Relaxed structures from a DFT study of Mg on Ga's site at the Ga core of the 90° Shockley partial in GaAs (F-43m)

They can include metastable forms and reference structures, such as a clean host or a free molecule. Learned potentials proposed many of the starting structures, and made any amorphous part.

The defect in the dipole's cell (As288Ga287Mg, charge +2, net moment 1 μB), relaxed in r2SCAN:
576
Lattice="19.6274 -19.6999 0.0151 21.968 19.6999 -0.0305 0 0 16.0337" pbc="T T T"
As 10.981 -10.267 0.014
As 17.969 -10.249 0.007
Ga 20.289 -9.433 0.005
As 20.319 -6.974 0.012
As 27.198 -6.98 0.007
Ga 8.597 -6.155 0.009
Ga 22.636 -6.151 0.008
Ga 29.502 -6.19 0.025
Ga 15.691 -6.139 0.004
As 8.514 -3.696 0.001
As 15.803 -3.675 0.002
As 22.752 -3.691 0.01
As 29.559 -3.735 0.017
Ga 18.168 -2.866 0.01
Ga 25.073 -2.861 0
As 18.476 -0.417 0.015
Ga 7.889 0.44 -0.004
Ga 20.817 0.426 -0.006
As 35.455 2.825 -0.004
As 21.13 2.871 0.007
As 14.377 3.021 0.026
Ga 23.467 3.707 0
Ga 16.661 3.773 0.025
As 30.602 6.095 0.027
As 16.72 6.204 0.022
As 23.579 6.16 0.002
Ga 32.941 6.944 -0.007
Ga 12.145 7.02 0.003
Ga 19.016 7.004 0.009
Ga 25.911 6.969 0.002
As 12.136 9.441 0.001
As 19.03 9.448 0.008
As 25.946 9.429 -0.005
Ga 14.436 10.226 0.037
Ga 28.272 10.243 0.005
Ga 21.328 10.271 -0.005
As 21.288 12.725 -0.013
As 28.246 12.709 -0.016
Ga 16.693 13.474 -0.008
Ga 23.591 13.545 -0.021
Ga 30.588 3.611 0.083
As 14.407 12.661 0.074
Ga 31.871 -3.009 0.216
Ga 13.881 0.647 0.322
As 32.432 -0.621 0.721
Ga 11.664 0.658 1.415
As 34.729 -0.613 1.732
As 12.242 -3.592 1.895
Ga 24.307 0.427 1.938
Ga 39.3 0.434 1.942
As 10.992 2.973 1.938
Ga 6.498 3.763 1.94
As 22.001 19.28 1.932
As 16.999 -16.814 1.996
Ga 19.304 -15.984 1.993
As 19.178 -13.532 2.001
As 26.051 -13.499 1.987
Ga 14.475 -12.749 2.01
Ga 21.482 -12.713 1.995
As 14.466 -10.265 2.007
As 21.44 -10.258 2.005
As 28.305 -10.235 2
Ga 30.615 -9.487 2.014
Ga 9.818 -9.418 2.024
Ga 16.799 -9.433 2.013
Ga 23.74 -9.431 2.006
As 30.604 -7.065 2.016
As 16.832 -6.961 2.022
As 23.764 -6.979 2.011
As 9.83 -6.927 2.008
Ga 19.17 -6.151 2.017
Ga 26.067 -6.167 2.008
Ga 12.176 -6.082 1.961
As 5.025 -3.684 2.005
As 19.289 -3.688 2.025
As 26.157 -3.712 2.006
Ga 35.107 -3.03 2.006
Ga 21.629 -2.857 2.01
Ga 28.462 -2.929 2.017
Ga 7.346 -2.834 2.032
Ga 14.677 -2.822 2.003
As 28.78 -0.473 1.952
As 21.944 -0.409 1.992
Ga 4.634 0.426 2.007
As 4.252 2.872 1.981
As 17.717 2.877 2.027
As 24.629 2.871 1.993
Ga 34.162 3.567 2.002
Ga 20.025 3.706 2.019
Ga 27.005 3.664 1.999
Ga 13.233 3.864 1.993
As 27.086 6.132 2
As 34.106 6.066 1.988
As 20.13 6.159 2.013
As 13.282 6.272 2.021
Ga 29.436 6.93 2.037
Ga 8.698 7.041 1.963
Ga 15.59 7.009 2.025
Ga 22.44 6.989 2.007
As 15.588 9.439 2.035
As 22.474 9.446 2.002
As 29.461 9.416 2.008
Ga 17.88 10.254 2.013
Ga 24.789 10.265 1.998
As 17.838 12.699 2.007
As 24.762 12.727 1.987
Ga 20.124 13.531 1.992
Ga 27.079 13.552 1.989
As 20.015 15.984 1.975
Ga 22.296 16.82 1.963
Ga 32.89 -6.29 2.121
As 7.031 -0.368 2.115
As 15.171 -0.402 2.106
Ga 17.475 0.425 2.065
As 31.711 2.768 2.136
As 32.853 -3.861 2.242
Ga 31.029 0.396 2.452
As 11.683 -0.372 3.7
Ga 11.139 -2.792 3.935
As 38.093 -0.425 3.887
Ga 27.631 0.404 3.907
Ga 35.705 0.417 3.866
Ga 9.88 3.853 3.941
As 20.449 -16.822 4
Ga 22.734 -15.985 3.997
As 15.682 -13.541 4.009
As 22.621 -13.539 4.004
Ga 18.005 -12.716 4.006
Ga 24.907 -12.713 4.003
As 10.984 -10.281 4.02
As 17.97 -10.255 4.013
As 24.864 -10.269 4.01
Ga 27.153 -9.461 4.007
Ga 13.305 -9.405 4.008
Ga 20.289 -9.439 4.011
As 20.319 -6.979 4.017
As 27.153 -7.032 4.013
As 13.324 -6.914 3.996
Ga 29.462 -6.323 4.019
Ga 22.633 -6.152 4.014
Ga 8.667 -6.053 4.013
Ga 15.677 -6.118 4.03
As 29.454 -3.911 4.006
As 36.241 -3.761 4.028
As 22.745 -3.695 4.014
As 15.771 -3.648 4.05
As 8.683 -3.542 4.002
Ga 3.789 -2.891 3.997
Ga 18.154 -2.851 4.033
Ga 25.062 -2.873 4.007
As 3.452 -0.434 3.962
As 25.325 -0.421 3.982
Ga 1.13 0.425 3.962
Ga 20.857 0.424 4.037
As 28.144 2.824 4.027
As 14.286 2.893 3.98
As 21.151 2.872 4.017
As 35.428 2.858 3.988
As 7.608 3.021 3.974
Ga 16.592 3.701 4.023
Ga 23.485 3.702 4.004
Ga 37.767 3.701 3.966
As 16.685 6.152 4.026
As 23.594 6.162 4.005
As 9.851 6.27 3.959
Ga 32.943 6.927 4.003
Ga 12.144 7.046 4.02
Ga 18.988 6.971 4.015
Ga 25.926 6.979 4.002
As 19.014 9.42 4.012
As 25.967 9.448 3.998
As 12.132 9.466 4.021
Ga 14.444 10.212 4.046
Ga 21.313 10.253 4.006
Ga 28.299 10.279 4.004
As 21.274 12.708 3.996
As 28.3 12.764 3.988
Ga 16.692 13.491 4.019
Ga 23.575 13.528 3.988
As 23.46 15.983 3.972
Ga 18.857 16.822 3.97
As 18.502 -0.407 4.099
Ga 14.023 0.434 4.094
Ga 8.017 0.631 4.143
Ga 30.57 3.603 4.131
As 30.597 6.087 4.069
As 14.424 12.637 4.083
Ga 31.664 -3.037 4.246
As 31.146 -0.635 4.773
Ga 10.388 0.647 5.471
As 28.841 -0.62 5.765
As 34.786 -0.477 5.916
Ga 39.252 0.422 5.907
As 10.943 2.98 5.934
As 21.975 19.281 5.927
As 16.972 -16.822 6.005
Ga 19.283 -15.992 6.007
As 19.165 -13.538 6.014
As 26.049 -13.5 6.016
Ga 14.513 -12.705 6.017
Ga 21.471 -12.72 6.015
As 21.431 -10.265 6.019
As 14.484 -10.235 6.012
As 28.307 -10.238 6.01
Ga 30.608 -9.463 6.038
Ga 9.818 -9.424 6.022
Ga 16.815 -9.424 6.019
Ga 23.731 -9.441 6.014
As 16.846 -6.961 6.024
As 23.75 -6.991 6.02
As 30.602 -7.039 6.045
As 9.827 -6.934 6.015
Ga 19.18 -6.151 6.024
Ga 26.053 -6.197 6.021
Ga 12.165 -6.075 6.014
As 26.118 -3.752 6.019
As 4.999 -3.712 5.997
As 19.298 -3.693 6.03
As 12.216 -3.578 6.015
Ga 28.418 -3.023 5.991
Ga 7.315 -2.867 5.978
Ga 21.638 -2.863 6.024
Ga 35.082 -2.939 6.015
As 6.808 -0.432 5.963
As 21.954 -0.415 6.041
Ga 4.495 0.431 5.971
Ga 24.283 0.437 6.011
As 4.243 2.883 5.985
As 17.693 2.869 6.03
As 24.611 2.879 6.017
Ga 13.253 3.748 5.993
Ga 20.015 3.693 6.018
Ga 26.972 3.692 6.005
Ga 34.244 3.685 6.032
Ga 6.502 3.763 6.017
As 34.161 6.146 6.006
As 13.26 6.188 6.008
As 20.123 6.15 6.018
As 27.074 6.151 6.014
Ga 8.702 7.032 5.975
Ga 15.562 6.978 6.03
Ga 22.437 6.976 6.009
Ga 29.42 6.957 6.046
As 15.576 9.415 6.047
As 22.469 9.434 6.007
As 29.455 9.432 6.016
Ga 17.873 10.229 6.016
Ga 24.785 10.249 6.002
As 17.84 12.673 6.01
As 24.751 12.71 5.991
Ga 20.118 13.53 5.997
Ga 27.067 13.528 5.987
As 20.006 15.987 5.979
Ga 22.287 16.821 5.972
Ga 32.899 -6.279 6.097
Ga 14.624 -2.791 6.07
Ga 17.31 0.429 6.093
As 31.914 2.823 6.148
As 32.868 -3.848 6.173
As 14.906 -0.336 6.223
Ga 32.557 0.443 6.454
As 10.125 -0.419 7.688
Ga 10.81 -2.814 7.923
As 25.49 -0.421 7.948
Ga 27.888 0.417 7.902
Ga 35.94 0.39 7.874
Ga 9.84 3.816 7.936
As 20.45 -16.825 8.008
Ga 22.742 -15.995 8.019
As 15.686 -13.533 8.023
As 22.632 -13.539 8.015
Ga 18.006 -12.71 8.024
Ga 24.911 -12.679 8.016
As 10.981 -10.267 8.033
As 17.97 -10.249 8.027
As 24.881 -10.236 8.019
Ga 13.308 -9.417 8.021
Ga 20.289 -9.434 8.025
Ga 27.18 -9.428 8.018
As 20.319 -6.974 8.031
As 27.199 -6.982 8.025
As 13.339 -6.935 8.008
Ga 8.593 -6.162 8.014
Ga 22.636 -6.151 8.027
Ga 29.502 -6.19 8.042
Ga 15.69 -6.138 8.031
As 36.231 -3.788 8.002
As 8.505 -3.707 7.996
As 15.799 -3.675 8.04
As 22.753 -3.691 8.029
As 29.559 -3.735 8.034
Ga 3.803 -2.884 8.007
Ga 18.165 -2.867 8.039
Ga 25.073 -2.861 8.019
As 3.461 -0.426 8.007
As 38.24 -0.435 7.951
Ga 1.115 0.417 7.983
Ga 7.83 0.394 7.983
Ga 20.813 0.423 8.028
As 35.455 2.824 8.014
As 7.623 2.874 7.989
As 21.128 2.869 8.029
As 28.182 2.853 7.985
As 14.36 3.01 8.03
Ga 23.465 3.704 8.02
Ga 37.767 3.71 7.996
Ga 16.648 3.763 8.032
As 30.603 6.095 8.044
As 9.835 6.237 7.974
As 16.711 6.195 8.033
As 23.577 6.157 8.019
Ga 32.942 6.944 8.011
Ga 12.136 7.008 8.002
Ga 19.008 6.997 8.022
Ga 25.909 6.965 8.019
As 12.133 9.432 8.011
As 19.023 9.441 8.023
As 25.943 9.425 8.012
Ga 14.432 10.221 8.05
Ga 28.27 10.238 8.02
Ga 21.321 10.263 8.01
As 21.279 12.718 8.002
As 28.241 12.702 8
Ga 16.691 13.472 8.008
Ga 23.581 13.535 7.995
As 23.468 15.991 7.977
Ga 18.855 16.801 7.989
As 18.471 -0.418 8.063
Ga 30.589 3.611 8.1
As 14.405 12.657 8.09
Ga 31.872 -3.009 8.233
Ga 13.883 0.632 8.3
As 32.435 -0.621 8.739
Ga 11.599 0.718 9.245
As 34.731 -0.614 9.751
As 12.19 -3.541 9.921
As 10.979 3.005 9.912
As 16.998 -16.817 10.017
Ga 19.303 -15.987 10.019
As 19.18 -13.534 10.022
As 26.053 -13.509 10.004
Ga 14.475 -12.749 10.028
Ga 21.484 -12.715 10.022
As 14.466 -10.265 10.026
As 21.442 -10.26 10.025
As 28.309 -10.248 10.018
Ga 30.615 -9.49 10.026
Ga 9.815 -9.414 10.039
Ga 16.8 -9.435 10.033
Ga 23.741 -9.431 10.026
As 30.605 -7.067 10.031
As 16.832 -6.963 10.044
As 23.766 -6.98 10.028
As 9.82 -6.922 10.022
Ga 19.171 -6.153 10.037
Ga 26.069 -6.169 10.026
Ga 12.155 -6.048 9.981
As 4.989 -3.722 10.018
As 19.29 -3.691 10.048
As 26.159 -3.714 10.023
Ga 35.108 -3.032 10.023
Ga 7.291 -2.859 9.993
Ga 21.63 -2.86 10.03
Ga 28.464 -2.929 10.034
Ga 14.635 -2.824 10.029
As 28.783 -0.474 9.968
As 6.934 -0.438 10.022
As 21.947 -0.411 10.017
Ga 4.609 0.406 10.009
Ga 24.309 0.426 9.959
Ga 39.299 0.432 9.97
As 4.27 2.864 9.998
As 17.697 2.873 10.043
As 24.629 2.87 10.011
Ga 34.162 3.568 10.02
Ga 20.012 3.7 10.036
Ga 27.006 3.664 10.017
Ga 6.529 3.751 9.998
Ga 13.224 3.879 9.988
As 27.085 6.131 10.017
As 34.105 6.067 10.007
As 20.12 6.152 10.028
As 13.279 6.282 10.026
Ga 8.702 7.023 9.983
Ga 15.588 7.011 10.036
Ga 22.431 6.98 10.024
As 15.587 9.44 10.049
As 22.464 9.436 10.018
As 29.46 9.415 10.025
Ga 17.879 10.253 10.028
Ga 24.778 10.251 10.014
As 17.837 12.698 10.024
As 24.745 12.708 10.003
Ga 20.123 13.529 10.01
Ga 27.059 13.525 10.004
As 20.013 15.982 9.993
Ga 22.294 16.817 9.984
As 21.999 19.277 9.973
Ga 32.891 -6.291 10.136
As 15.089 -0.397 10.145
Ga 17.423 0.424 10.099
Ga 29.435 6.929 10.054
As 31.711 2.768 10.153
As 32.854 -3.862 10.259
Ga 31.031 0.396 10.468
As 11.329 -0.305 11.713
As 38.095 -0.426 11.914
Ga 27.635 0.404 11.923
Ga 35.706 0.417 11.886
Mg 8.366 0.467 11.917
Ga 9.849 3.834 11.931
As 20.462 -16.826 12.02
Ga 22.754 -16.002 12.018
As 15.683 -13.543 12.026
As 22.63 -13.55 12.023
Ga 18.006 -12.719 12.024
Ga 24.915 -12.716 12.019
As 10.98 -10.276 12.037
As 17.972 -10.259 12.03
As 24.867 -10.272 12.027
Ga 27.158 -9.467 12.023
Ga 13.3 -9.399 12.02
Ga 20.291 -9.441 12.029
As 20.322 -6.982 12.034
As 27.156 -7.037 12.03
As 13.315 -6.905 12.004
Ga 29.464 -6.326 12.034
Ga 22.636 -6.154 12.031
Ga 8.645 -6.059 12.026
Ga 15.671 -6.116 12.047
As 29.456 -3.913 12.022
As 36.243 -3.759 12.046
As 22.749 -3.698 12.03
As 8.613 -3.56 12.011
Ga 3.792 -2.89 12.018
Ga 18.143 -2.853 12.049
Ga 25.065 -2.874 12.023
Ga 11.036 -2.782 11.967
As 3.485 -0.432 12.004
As 25.331 -0.422 11.999
Ga 1.16 0.42 11.996
As 28.145 2.825 12.044
As 7.641 2.933 11.985
As 14.253 2.926 11.997
As 21.143 2.87 12.033
As 35.428 2.857 12.006
Ga 16.583 3.703 12.039
Ga 23.48 3.7 12.02
Ga 37.767 3.699 11.985
As 16.678 6.155 12.042
As 23.589 6.159 12.021
As 9.871 6.257 11.982
Ga 32.942 6.931 12.02
Ga 18.984 6.969 12.031
Ga 25.922 6.975 12.019
Ga 12.152 7.056 12.031
As 19.012 9.42 12.028
As 25.961 9.442 12.014
As 12.135 9.474 12.035
Ga 21.311 10.251 12.023
Ga 28.291 10.271 12.021
As 21.273 12.706 12.014
As 28.286 12.751 12.004
Ga 16.695 13.493 12.036
Ga 23.575 13.527 12.006
As 23.462 15.982 11.991
Ga 18.859 16.822 11.99
As 15.757 -3.644 12.064
As 18.479 -0.407 12.116
Ga 20.844 0.423 12.052
Ga 13.913 0.484 12.099
Ga 30.57 3.604 12.148
As 30.596 6.089 12.087
Ga 14.447 10.215 12.062
As 14.426 12.64 12.1
Ga 31.665 -3.038 12.262
As 31.147 -0.636 12.789
As 28.843 -0.621 13.782
As 34.783 -0.477 13.933
Ga 39.265 0.424 13.929
Ga 10.935 0.682 13.889
As 16.976 -16.822 14.022
Ga 19.29 -15.995 14.02
As 19.17 -13.54 14.03
As 26.061 -13.505 14.029
Ga 14.512 -12.706 14.03
Ga 21.477 -12.724 14.027
As 21.433 -10.268 14.035
As 14.484 -10.236 14.021
As 28.313 -10.243 14.028
Ga 9.813 -9.419 14.04
Ga 16.814 -9.426 14.032
Ga 23.733 -9.442 14.029
As 16.847 -6.963 14.034
As 23.752 -6.993 14.037
As 9.816 -6.927 14.031
Ga 19.181 -6.153 14.037
Ga 26.055 -6.198 14.035
Ga 12.156 -6.077 14.023
As 26.119 -3.753 14.035
As 5.009 -3.709 14.017
As 19.3 -3.695 14.039
As 12.194 -3.579 14.011
Ga 28.42 -3.024 14.008
Ga 21.639 -2.864 14.036
Ga 35.082 -2.939 14.032
Ga 7.31 -2.827 14.031
As 7 -0.391 13.968
As 21.957 -0.417 14.047
Ga 4.656 0.408 13.974
Ga 24.285 0.437 14.023
As 4.285 2.865 13.996
As 17.683 2.873 14.046
As 24.611 2.879 14.032
As 10.979 3.07 13.98
Ga 20.01 3.694 14.032
Ga 26.972 3.692 14.021
Ga 34.242 3.685 14.048
Ga 6.542 3.756 13.98
Ga 13.297 3.813 14.037
As 34.159 6.146 14.022
As 13.275 6.235 14.032
As 20.121 6.151 14.034
As 27.073 6.151 14.031
Ga 8.71 7.024 13.991
Ga 22.435 6.977 14.025
As 22.469 9.434 14.024
As 29.453 9.432 14.034
Ga 17.881 10.238 14.034
Ga 24.785 10.251 14.019
As 17.845 12.68 14.028
As 24.754 12.712 14.009
Ga 20.124 13.535 14.016
Ga 27.07 13.534 14.004
As 20.014 15.991 13.999
Ga 22.297 16.824 13.993
As 21.994 19.284 13.954
Ga 30.612 -9.463 14.057
As 30.604 -7.038 14.062
Ga 32.901 -6.279 14.114
Ga 14.6 -2.785 14.078
Ga 17.27 0.436 14.097
Ga 15.582 6.998 14.052
Ga 29.419 6.957 14.063
As 15.584 9.43 14.065
As 32.868 -3.848 14.191
As 14.831 -0.319 14.224
As 31.913 2.823 14.165
Ga 32.555 0.443 14.471
As 10.202 -0.454 15.873
Ga 27.887 0.417 15.918
Ga 35.938 0.391 15.889
As 20.462 -16.825 16.02
Ga 22.755 -16 16.008
As 15.686 -13.532 16.037
As 22.637 -13.543 16.027
Ga 18.006 -12.709 16.036
Ga 24.914 -12.681 16.021
As 24.882 -10.237 16.034
Ga 13.31 -9.424 16.03
Ga 27.18 -9.425 16.029
As 13.344 -6.946 16.01
As 36.232 -3.786 16.02
Ga 3.823 -2.868 16.023
Ga 10.843 -2.872 15.965
As 3.539 -0.408 16.004
As 25.489 -0.42 15.963
As 38.237 -0.434 15.964
Ga 1.167 0.42 15.997
As 7.643 2.903 15.997
As 28.182 2.853 16.001
Ga 37.768 3.711 16.01
Ga 9.867 3.828 16.02
As 9.846 6.247 16.001
As 23.485 16.003 15.998
Ga 18.856 16.802 16.005
